Relaxed surfaces of Li4Ca3Si2N6 (C2/m)

Miller indices refer to the conventional cell with roughly a = 5.8 Å, b = 9.7 Å, c = 5.9 Å, beta = 90.6°. A slab's termination, or an adsorbate's site, needn't be the most stable one. Unless it was free, the lattice is the bulk crystal's, which may come from another functional.

A (001) slab (12 Ca, 16 Li, 24 N and 8 Si atoms), relaxed in r2SCAN+rVV10:
60
Lattice="5.7622 0 0 0 9.6507 0 0 0 26.9049" pbc="T T F"
Ca 5.681 0 7.873
Li 2.333 2.1 8.064
Li 2.333 7.551 8.064
Li 4.933 3.189 8.305
Li 4.933 6.462 8.305
N 4.074 1.433 8.693
N 4.074 8.217 8.693
N 1.101 3.288 8.808
N 1.101 6.363 8.808
Si 3.417 0 9.425
Si 0.661 4.825 9.413
N 1.651 0 9.662
N 4.639 4.825 9.734
Ca 5.707 1.846 10.51
Ca 2.827 3.121 10.457
Ca 2.827 6.529 10.457
Ca 5.707 7.805 10.51
N 3.895 0 11.198
N 1.121 4.825 11.27
Si 2.118 0 11.48
Si 5.074 4.825 11.486
N 1.57 1.445 12.203
N 4.497 3.385 12.223
N 4.497 6.266 12.223
N 1.57 8.205 12.203
Li 3.598 1.719 12.692
Li 0.77 3.148 12.715
Li 0.77 6.503 12.715
Li 3.598 7.932 12.692
Ca 5.658 0 13.45
Ca 2.858 4.825 13.455
Li 1.984 1.678 14.19
Li 4.917 3.106 14.213
Li 4.917 6.544 14.213
Li 1.984 7.973 14.19
N 4.019 1.44 14.682
N 1.184 3.38 14.702
N 1.184 6.271 14.702
N 4.019 8.21 14.682
Si 3.441 0 15.419
Si 0.635 4.825 15.425
N 1.632 0 15.635
N 4.621 4.825 15.707
Ca 5.689 1.704 16.448
Ca 2.809 2.98 16.395
Ca 2.809 6.671 16.395
Ca 5.689 7.947 16.448
N 3.876 0 17.171
N 1.103 4.825 17.243
Si 2.093 0 17.492
Si 5.099 4.825 17.479
N 1.652 1.537 18.097
N 1.652 8.113 18.097
N 4.442 3.392 18.212
N 4.442 6.259 18.212
Li 3.583 1.637 18.6
Li 3.583 8.014 18.6
Li 0.421 2.726 18.841
Li 0.421 6.925 18.841
Ca 2.835 4.825 19.032

A (001) slab (6 Ca, 8 Li, 12 N and 4 Si atoms), relaxed in r2SCAN+rVV10 with the first 11 atoms held:
30
Lattice="5.62 0 0 -2.666 4.9474 0 0 0 26.1592" pbc="T T F"
N 2.028 3.397 11.271
Si 1.106 1.852 11.489
N 2.058 0.629 12.21
N -0.423 2.11 12.21
Li 3.314 2.248 12.707
Li 0.407 3.984 12.707
Ca 2.921 4.893 13.452
Li 2.481 0.854 14.198
Li -0.425 2.59 14.198
N 3.312 2.728 14.695
N 0.83 4.209 14.695
Ca 2.513 4.208 7.158
Li 2.507 0.915 8.248
Li -0.384 2.641 8.248
N 3.317 2.752 8.714
N 0.849 4.225 8.714
Si 1.802 3.018 9.512
N 0.897 1.502 9.697
Ca 4.108 0.886 10.47
Ca -1.169 4.037 10.47
Si 1.772 2.968 15.398
N 0.85 1.424 15.594
Ca 4.109 0.812 16.496
Ca -1.235 4.002 16.496
N 2.001 3.351 17.141
Si 1.104 1.849 17.456
N 2.188 0.694 18.065
N -0.427 2.255 18.065
Li 3.364 2.232 18.721
Li 0.369 4.02 18.721

A (010) slab (9 Ca, 12 Li, 18 N and 6 Si atoms), relaxed in r2SCAN+rVV10:
45
Lattice="5.7622 0 0 -0.0638 5.9424 0 0 0 28.2584" pbc="T T F"
Ca -0.032 2.971 7.614
Li 2.193 0.807 7.653
Li 3.506 5.135 7.653
N 4.188 1.128 7.915
N 1.511 4.815 7.915
N 1.73 2.182 9.207
N 3.969 3.76 9.207
Ca 0 0 9.307
Si 3.553 1.958 9.274
Si 2.145 3.984 9.274
N 4.052 1.305 10.784
N 1.647 4.637 10.784
Li 2.072 0.737 10.998
Li 3.627 5.205 10.998
Ca -0.032 2.971 11.127
Li 4.94 0.751 12.438
Ca 2.849 2.971 12.353
Li 0.758 5.192 12.438
N 1.212 1.237 12.681
N 4.486 4.706 12.681
Ca 2.881 0 14.129
Si 0.653 1.959 14.129
N 4.622 2.187 14.129
N 1.077 3.755 14.129
Si 5.045 3.984 14.129
N 1.212 1.237 15.577
N 4.486 4.706 15.577
Li 4.94 0.751 15.82
Li 0.758 5.192 15.82
Ca 2.849 2.971 15.906
Ca -0.032 2.971 17.131
Li 2.072 0.737 17.261
Li 3.627 5.205 17.261
N 4.052 1.305 17.474
N 1.647 4.637 17.474
Ca 0 0 18.951
Si 3.553 1.958 18.985
Si 2.145 3.984 18.985
N 1.73 2.182 19.052
N 3.969 3.76 19.052
N 4.188 1.128 20.344
N 1.511 4.815 20.344
Li 2.193 0.807 20.605
Ca -0.032 2.971 20.644
Li 3.506 5.135 20.605

A (111) slab (9 Ca, 12 Li, 18 N and 6 Si atoms), relaxed in r2SCAN+rVV10:
45
Lattice="5.62 0 0 2.6334 7.7675 0 0 0 25.1535" pbc="T T F"
Li 4.942 5.448 7.441
Ca 0.923 0.108 7.6
N 6.077 6.987 7.691
Li 5.665 3.118 7.827
N 3.117 5.576 8.03
N 4.744 1.749 8.517
Si 7.143 5.898 8.575
Si 3.715 0.439 8.917
Ca 2.838 3.277 8.899
N 6.253 4.479 9.004
N 2.193 0.901 9.573
Li 5.265 3.138 10.046
Ca 4.308 6.109 9.974
Li 5.947 1.09 10.056
N 7.281 7.046 10.053
Li 2.22 2.038 11.279
N 3.585 3.898 11.326
Li 3.132 0.032 11.397
Ca 6.779 4.922 11.375
N 5.992 2.33 11.749
N 4.761 6.375 12.309
Si 4.459 2.724 12.393
Ca 0 0 12.577
N 3.492 1.393 12.844
Si 3.795 5.044 12.76
N 2.261 5.437 13.404
Ca 1.474 2.846 13.778
N 4.668 3.87 13.828
Li 5.122 7.735 13.756
Li 6.033 5.73 13.875
N 0.973 0.721 15.1
Li 2.988 4.63 15.107
Li 2.307 6.678 15.097
Ca 3.946 1.659 15.179
N 6.061 6.866 15.58
N 2 3.288 16.15
Si 4.539 7.329 16.237
Ca 5.415 4.491 16.254
Si 1.11 1.87 16.579
N 3.509 6.019 16.636
N 5.136 2.191 17.124
Li 2.588 4.65 17.327
N 2.177 0.781 17.462
Ca 7.33 7.66 17.554
Li 3.311 2.319 17.713

A (100) slab (24 Ca, 32 Li, 48 N and 16 Si atoms), relaxed in r2SCAN+rVV10:
120
Lattice="5.9428 0 0 0 19.3014 0 0 0 26.5437" pbc="T T F"
Ca 2.827 7.821 7.725
Ca 2.827 11.48 7.725
Ca 0.318 0 7.929
Li 5.207 3.22 8.198
Li 5.207 16.081 8.198
Li 5.268 6.41 8.352
Li 5.268 12.891 8.352
Si 2.133 4.88 8.476
Si 2.133 14.422 8.476
N 1.34 6.382 8.611
N 1.34 12.919 8.611
N 1.204 3.534 8.789
N 3.818 4.902 8.75
N 3.818 14.399 8.75
N 1.204 15.768 8.789
N 4.841 1.42 9.085
N 4.599 8.13 9.104
N 4.599 11.171 9.104
N 4.841 17.881 9.085
N 2.195 9.651 9.19
N 2.205 0 9.33
Li 0.637 8.176 9.351
Li 0.637 11.125 9.351
Si 3.981 0 9.563
Si 4 9.651 9.626
Li 0.749 1.872 9.666
Li 0.749 17.429 9.666
Ca 3.107 2.793 10.094
Ca 3.107 16.509 10.094
Ca 5.847 4.804 10.435
Ca 5.847 14.497 10.435
Ca 2.905 6.662 10.538
Ca 2.905 12.639 10.538
Si 1.955 9.651 11.047
Si 1.974 0 11.08
Li 5.194 7.887 11.133
Li 5.194 11.414 11.133
Li 5.198 1.58 11.227
Li 5.198 17.721 11.227
N 3.739 9.651 11.426
N 3.78 0 11.452
N 1.199 8.212 11.577
N 1.199 11.09 11.577
N 1.238 1.44 11.654
N 1.238 17.862 11.654
N 4.624 3.345 11.97
N 4.624 15.957 11.97
N 4.669 6.244 12.051
N 4.669 13.057 12.051
N 2.112 4.92 12.192
N 2.112 14.381 12.192
Li 0.745 3.155 12.441
Li 0.745 16.147 12.441
Li 0.675 6.512 12.496
Li 0.675 12.789 12.496
Si 3.9 4.791 12.559
Si 3.9 14.51 12.559
Ca 2.987 1.83 13.176
Ca 5.758 9.651 13.165
Ca 2.987 17.472 13.176
Ca 0.061 0 13.379
Ca 2.832 7.821 13.368
Ca 2.832 11.48 13.368
Li 5.144 3.138 14.048
Si 1.92 4.859 13.985
Si 1.92 14.442 13.985
Li 5.144 16.163 14.048
Li 5.074 6.496 14.103
Li 5.074 12.805 14.103
N 3.707 4.73 14.351
N 3.707 14.571 14.351
N 1.15 3.407 14.493
N 1.15 15.895 14.493
N 1.195 6.306 14.574
N 1.195 12.995 14.574
N 4.581 8.211 14.89
N 4.581 11.09 14.89
N 4.62 1.439 14.967
N 4.62 17.862 14.967
N 2.08 0 15.118
N 2.039 9.651 15.091
Li 0.621 8.071 15.317
Li 0.621 11.231 15.317
Li 0.625 1.764 15.411
Li 0.625 17.538 15.411
Si 3.864 0 15.497
Si 3.845 9.651 15.464
Ca 2.915 2.988 16.005
Ca 2.915 16.313 16.005
Ca 5.915 4.846 16.109
Ca 5.915 14.455 16.109
Ca 2.712 6.858 16.45
Ca 2.712 12.443 16.45
Si 1.819 0 16.918
Li 5.07 7.778 16.878
Li 5.07 11.523 16.878
Si 1.838 9.651 16.98
Li 5.182 1.474 17.193
N 3.614 9.651 17.213
Li 5.182 17.827 17.193
N 3.624 0 17.353
N 1.22 1.521 17.44
N 1.22 17.781 17.44
N 0.978 8.231 17.459
N 0.978 11.071 17.459
N 2.001 4.748 17.793
N 4.615 6.117 17.755
N 4.615 13.184 17.755
N 2.001 14.553 17.793
N 4.48 3.268 17.933
N 4.48 16.033 17.933
Si 3.686 4.771 18.068
Si 3.686 14.53 18.068
Li 0.551 3.241 18.192
Li 0.551 16.061 18.192
Li 0.612 6.431 18.346
Li 0.612 12.871 18.346
Ca 5.501 9.651 18.615
Ca 2.993 1.83 18.818
Ca 2.993 17.472 18.818
